Relaxed structures: amorphous Ta58Y42 oxide

A learned potential made each cell by melting and quenching, and DFT then relaxed it at 0 K.

A cell of the glass, with its volume free (O67Ta19Y13), relaxed in r2SCAN+rVV10:
99
Lattice="11.0611 0 0 0 11.0611 0 0 0 11.0611" pbc="T T T"
O 2.152 7.548 0.202
O 10.684 1.252 0.334
O 4.526 2.818 0.297
O 4.419 0.162 0.39
Ta 9.539 5.295 0.432
O 7.4 9.56 0.404
O 8.766 3.315 0.455
Y 6.571 3.478 0.627
Y 11.015 8.301 0.554
O 1.349 10.219 0.622
O 2.295 1.964 0.793
O 8.97 7.316 0.891
O 7.063 1.257 1.114
Ta 6.003 10.785 1.248
Ta 7.119 7.585 1.303
O 2.538 4.857 1.381
O 7.63 5.392 1.394
Y 3.244 9.129 1.384
Ta 1.091 0.794 1.767
Ta 3.558 3.458 1.849
O 5.523 8.879 1.77
Y 9.113 1.722 2.153
O 10.441 5.301 2.226
O 5.258 4.192 2.357
O 10.431 10.763 2.456
O 10.739 8.203 2.759
O 2.407 11.025 2.845
O 0.179 2.1 2.896
O 6.275 6.796 2.883
O 7.915 8.864 2.988
O 7.765 3.259 3.078
O 5.5 11.027 3.111
Ta 7.072 4.981 3.368
O 2.857 2.765 3.462
O 3.532 8.423 3.568
Ta 9.527 9.584 3.635
O 8.208 0.391 3.678
Ta 10.49 6.443 3.785
O 1.505 6.513 3.884
O 8.604 5.842 4.003
Y 5.823 8.695 4.037
Y 3.722 0.932 4.349
Y 0.816 3.423 4.561
O 5.516 2.093 4.81
Ta 6.832 0.836 4.947
Ta 2.777 7.366 4.948
O 9.85 7.963 4.912
O 6.04 4.988 4.974
O 10.893 5.301 5.227
O 9.582 10.237 5.447
O 4.759 7.443 5.559
O 5.911 10.405 5.627
O 10.368 2.831 5.912
O 1.826 8.594 5.939
O 7.323 8.18 6.004
O 3.097 0.093 6.173
O 2.249 3.049 6.217
O 3.166 5.744 6.181
O 7.639 1.514 6.489
Ta 5.281 5.772 6.518
Ta 9.027 8.511 6.657
Y 9.846 1.034 6.899
Y 9.925 4.812 7.199
O 7.167 5.262 7.325
Ta 2.213 10.02 7.294
O 4.69 4.157 7.365
O 9.795 7.014 7.357
O 0.468 10.666 7.367
Ta 2.622 4.245 7.539
Y 5.84 9.082 7.565
O 8.868 10.111 7.79
Y 6.619 3.038 7.924
O 3.692 8.848 7.855
O 0.894 4.781 8.035
O 5.434 6.886 8.109
O 8.839 3.172 8.437
O 11.048 1.737 8.748
O 7.675 8.122 8.76
O 2.666 0.271 9.017
O 5.156 1.766 8.969
O 3.02 6.004 9.024
O 1.478 8.899 9.02
O 6.361 10.456 9.084
O 2.776 3.18 9.22
Ta 7.033 6.198 9.152
Ta 3.031 7.867 9.506
Ta 8.103 10.032 9.618
O 6.392 4.436 9.716
O 8.756 5.638 9.723
Y 0.485 10.859 9.695
O 8.571 0.851 9.809
Ta 3.67 1.599 9.968
Ta 9.787 2.416 9.951
O 9.908 9.537 10.268
Y 1.631 5.086 10.464
O 4.288 8.733 10.488
O 10.839 3.939 10.593
O 10.992 6.336 10.809
O 6.313 6.936 10.81

A cell of the glass, with its volume free (O67Ta19Y13), relaxed in r2SCAN+rVV10:
99
Lattice="10.9258 0 0 0 10.9258 0 0 0 10.9258" pbc="T T T"
O 10.843 1.308 0.046
O 0.942 5.138 0.235
Ta 0.73 3.344 0.315
O 9.645 3.701 0.35
O 8.062 0.362 0.378
O 6.463 2.721 0.422
O 2.75 3.173 0.466
Ta 8.357 2.286 0.683
O 3.597 9.053 0.799
O 10.813 9.826 1.087
Ta 4.674 7.237 1.178
O 8.531 8.593 1.239
O 5.491 0.242 1.263
Ta 7.166 9.92 1.339
Ta 0.155 0.622 1.844
O 5.352 5.534 1.772
O 2.982 6.679 1.789
Y 1.686 8.552 2
O 0.797 2.554 2.13
O 9.389 1.54 2.208
Y 3.544 4.231 2.298
O 5.787 8.407 2.323
O 7.799 3.309 2.383
O 1.972 10.921 2.358
O 3.796 1.911 2.81
O 0.381 5.083 2.898
Y 6.109 1.529 3.101
O 10.741 7.903 3.072
O 7.517 10.573 3.061
Y 6.848 5.162 3.298
Y 9.926 3.417 3.418
O 10.559 10.733 3.645
Ta 3.176 0.487 3.826
O 5.384 3.626 3.8
O 4.901 10.569 3.779
O 8.922 5.486 3.891
Y 8.992 9.096 4.04
Ta 0.006 6.361 4.147
O 2.754 4.509 4.193
O 2.715 9.251 4.25
O 4.599 6.865 4.433
Ta 5.249 8.616 4.41
O 7.006 8.366 4.786
O 1.638 6.913 5.05
O 1.809 0.887 5.112
O 7.112 2.013 5.104
O 10.106 2.072 5.158
O 4.41 1.686 5.427
O 9.581 7.277 5.415
Ta 10.902 0.331 5.497
O 7.071 4.722 5.526
O 10.625 4.806 5.532
Ta 5.617 3.161 5.693
Ta 3.086 5.571 5.661
O 9.134 10.372 5.94
Ta 8.795 5.35 6.049
O 4.449 9.35 6.037
O 0.537 9.382 5.965
Ta 2.435 8.707 6.181
O 4.702 4.703 6.455
Y 8.264 1.418 6.889
O 2.14 4.619 6.877
O 3.354 7.167 6.899
Y 0.433 3.379 7.161
O 8.991 3.752 7.196
Y 4.465 0.31 7.296
O 10.733 1.107 7.373
Y 9.831 8.403 7.377
O 6.183 2.42 7.499
O 2.441 10.047 7.506
O 8.701 6.399 7.594
O 6.779 10.622 7.65
O 6.14 7.62 7.747
O 2.836 1.729 7.922
O 0.802 7.517 7.956
Y 4.758 6.017 8.472
O 0.079 4.906 8.693
Ta 6.522 9.082 8.729
Y 1.034 0.276 8.973
O 4.592 9.733 8.993
O 6.708 4.78 9.158
O 10.519 9.657 9.228
O 4.42 3.81 9.276
Y 8.92 4.934 9.274
O 8.298 8.736 9.315
O 1.239 2.718 9.439
Ta 6.271 2.981 9.416
O 2.804 6.108 9.43
O 8.164 2.459 9.504
Ta 1.036 6.42 9.503
O 4.966 1.344 9.638
Ta 3.226 2.392 9.642
O 9.767 6.774 10.158
O 5.177 6.989 10.382
O 2.748 0.526 10.461
Ta 9.905 8.581 10.676
O 6.147 9.326 10.702
Ta 4.399 10.473 10.769
O 0.878 7.904 10.869
